Relaxed crystal structures

LiLa(CO3)2 (C2/c), relaxed in r2SCAN:
{"group": "C2/c", "cell": {"a": 10.175, "b": 7.873, "c": 6.885, "beta": 124.79}, "sites": [["Li", "4e", 0, 0.2473, 0.25], ["La", "4e", 0, 0.8052, 0.25], ["C", "8f", 0.2321, 0.4425, 0.6273], ["O", "8f", 0.1211, 0.0852, 0.1959], ["O", "8f", 0.1236, 0.3309, 0.5589], ["O", "8f", 0.203, 0.4146, 0.0212]]}

LiLaTi2O6 (R32), relaxed in r2SCAN:
{"group": "R32", "cell": {"a": 5.4, "c": 13.346}, "sites": [["La", "3a", 0, 0, 0], ["Li", "3b", 0, 0, 0.5], ["Ti", "6c", 0, 0, 0.2486], ["O", "9d", 0.441, 0, 0], ["O", "9e", 0.5831, 0, 0.5]]}

KLaHf2O6 (R32), relaxed in r2SCAN:
{"group": "R32", "cell": {"a": 5.793, "c": 14.136}, "sites": [["La", "3a", 0, 0, 0], ["K", "3b", 0, 0, 0.5], ["Hf", "6c", 0, 0, 0.2496], ["O", "9d", 0.4147, 0, 0], ["O", "9e", 0.5428, 0, 0.5]]}

KLaHf2O6 (I-42m), relaxed in r2SCAN:
{"group": "I-42m", "cell": {"a": 5.718, "c": 8.34}, "sites": [["La", "2a", 0, 0, 0], ["K", "2b", 0, 0, 0.5], ["Hf", "4d", 0, 0.5, 0.25], ["O", "4c", 0, 0.5, 0], ["O", "8i", 0.1931, 0.1931, 0.2279]]}

RbLaHf2O6 (I-42m), relaxed in r2SCAN:
{"group": "I-42m", "cell": {"a": 5.753, "c": 8.38}, "sites": [["La", "2a", 0, 0, 0], ["Rb", "2b", 0, 0, 0.5], ["Hf", "4d", 0, 0.5, 0.25], ["O", "4c", 0, 0.5, 0], ["O", "8i", 0.197, 0.197, 0.2241]]}

RbLaHf2O6 (P4/nbm), relaxed in r2SCAN:
{"group": "P4/nbm", "origin": 2, "cell": {"a": 5.791, "c": 8.312}, "sites": [["La", "2c", 0.75, 0.25, 0], ["Rb", "2d", 0.75, 0.25, 0.5], ["Hf", "4g", 0.25, 0.25, 0.2524], ["O", "2a", 0.25, 0.25, 0], ["O", "2b", 0.25, 0.25, 0.5], ["O", "8m", 0.0359, 0.9641, 0.2199]]}

LaGa(BO3)2 (R-3c), relaxed in r2SCAN:
{"group": "R-3c", "cell": {"a": 4.837, "c": 32.461}, "sites": [["La", "6a", 0, 0, 0.25], ["Ga", "6b", 0, 0, 0], ["B", "12c", 0, 0, 0.3675], ["O", "36f", 0.2822, 0.3607, 0.0362]]}

LaSc(BO3)2 (R-3c), relaxed in r2SCAN:
{"group": "R-3c", "cell": {"a": 4.954, "c": 33.348}, "sites": [["La", "6a", 0, 0, 0.25], ["Sc", "6b", 0, 0, 0], ["B", "12c", 0, 0, 0.3704], ["O", "36f", 0.2923, 0.371, 0.0382]]}

LaIn(BO3)2 (R-3c), relaxed in r2SCAN:
{"group": "R-3c", "cell": {"a": 4.974, "c": 33.964}, "sites": [["La", "6a", 0, 0, 0.25], ["In", "6b", 0, 0, 0], ["B", "12c", 0, 0, 0.3703], ["O", "36f", 0.3047, 0.3769, 0.0383]]}
